Relaxed structures: Pnma Cr3C(010) on P63mc CdSe(10-10)

4 cells of Cr3C(010) on 3 of CdSe(10-10), with [001] along [1-210]; the film is strained by +1.9% and −3.2% in the plane and +1.3% along its normal. The learned potential PET-MAD placed the film on the substrate, for up to three pairs of terminations. DFT then relaxed up to 6 Å on each side of the interface, with the rest of the substrate held and the rest of the film rigid, and the same atoms of each slab alone.

The strained slab of Pnma Cr3C(010) alone (32 C and 96 Cr atoms), relaxed in r2SCAN+rVV10:
128
Lattice="4.3285 0 0 0 21.146 0 0 0 25.6" pbc="T T F"
Cr 2.515 0.51 6.983
C 0.754 1.317 7.032
Cr 1.561 3.154 6.984
C 3.323 3.959 7.031
Cr 2.515 5.797 6.983
C 0.754 6.603 7.032
Cr 1.561 8.441 6.984
C 3.323 9.246 7.031
Cr 2.515 11.084 6.983
C 0.754 11.889 7.032
Cr 1.561 13.727 6.984
C 3.323 14.532 7.031
Cr 2.515 16.37 6.983
C 0.754 17.176 7.032
Cr 1.561 19.014 6.984
C 3.323 19.819 7.031
Cr 3.815 2.362 8.067
Cr 0.262 5.005 8.067
Cr 3.815 7.648 8.067
Cr 0.262 10.292 8.067
Cr 3.815 12.935 8.067
Cr 0.262 15.578 8.067
Cr 3.815 18.221 8.067
Cr 0.262 20.865 8.067
Cr 1.674 1.57 8.903
Cr 2.404 4.214 8.903
Cr 1.674 6.857 8.903
Cr 2.404 9.5 8.903
Cr 1.674 12.143 8.903
Cr 2.404 14.787 8.903
Cr 1.674 17.43 8.903
Cr 2.404 20.073 8.903
Cr 3.758 0.774 10.144
Cr 0.321 3.417 10.144
Cr 3.758 6.06 10.144
Cr 0.321 8.703 10.144
Cr 3.758 11.347 10.144
Cr 0.321 13.99 10.144
Cr 3.758 16.633 10.144
Cr 0.321 19.276 10.144
C 1.276 0 10.196
C 2.802 2.642 10.196
C 1.276 5.286 10.196
C 2.802 7.929 10.196
C 1.276 10.573 10.196
C 2.802 13.215 10.196
C 1.276 15.859 10.196
C 2.802 18.502 10.196
Cr 1.651 1.562 11.478
Cr 2.427 4.205 11.477
Cr 1.651 6.849 11.478
Cr 2.427 9.492 11.477
Cr 1.651 12.135 11.478
Cr 2.427 14.778 11.477
Cr 1.651 17.422 11.478
Cr 2.427 20.065 11.477
Cr 3.806 2.371 12.183
Cr 0.274 5.012 12.18
Cr 3.806 7.658 12.183
Cr 0.274 10.298 12.18
Cr 3.806 12.944 12.183
Cr 0.274 15.585 12.18
Cr 3.806 18.231 12.183
Cr 0.274 20.871 12.18
Cr 2.468 0.472 13.475
C 0.61 1.294 13.475
Cr 1.609 3.115 13.475
C 3.462 3.941 13.475
Cr 2.468 5.758 13.475
C 0.61 6.581 13.475
Cr 1.609 8.402 13.475
C 3.462 9.228 13.475
Cr 2.468 11.045 13.475
C 0.61 11.867 13.475
Cr 1.609 13.688 13.475
C 3.462 14.514 13.475
Cr 2.468 16.331 13.475
C 0.61 17.154 13.475
Cr 1.609 18.975 13.475
C 3.462 19.801 13.475
Cr 3.769 2.353 14.732
Cr 0.308 4.996 14.733
Cr 3.769 7.639 14.732
Cr 0.308 10.282 14.733
Cr 3.769 12.925 14.732
Cr 0.308 15.569 14.733
Cr 3.769 18.212 14.732
Cr 0.308 20.855 14.733
Cr 1.592 1.592 15.521
Cr 2.481 4.236 15.523
Cr 1.592 6.879 15.521
Cr 2.481 9.522 15.523
Cr 1.592 12.165 15.521
Cr 2.481 14.809 15.523
Cr 1.592 17.452 15.521
Cr 2.481 20.095 15.523
C 1.326 0.015 16.784
Cr 3.753 0.813 16.816
C 2.747 2.659 16.784
Cr 0.319 3.459 16.814
C 1.326 5.302 16.784
Cr 3.753 6.099 16.816
C 2.747 7.945 16.784
Cr 0.319 8.745 16.814
C 1.326 10.588 16.784
Cr 3.753 11.386 16.816
C 2.747 13.232 16.784
Cr 0.319 14.032 16.814
C 1.326 15.875 16.784
Cr 3.753 16.672 16.816
C 2.747 18.518 16.784
Cr 0.319 19.318 16.814
Cr 1.72 1.53 18.099
Cr 2.354 4.17 18.101
Cr 1.72 6.817 18.099
Cr 2.354 9.457 18.101
Cr 1.72 12.103 18.099
Cr 2.354 14.743 18.101
Cr 1.72 17.39 18.099
Cr 2.354 20.03 18.101
Cr 4.07 2.586 18.625
Cr 0.014 5.227 18.623
Cr 4.07 7.873 18.625
Cr 0.014 10.514 18.623
Cr 4.07 13.159 18.625
Cr 0.014 15.8 18.623
Cr 4.07 18.446 18.625
Cr 0.014 21.087 18.623
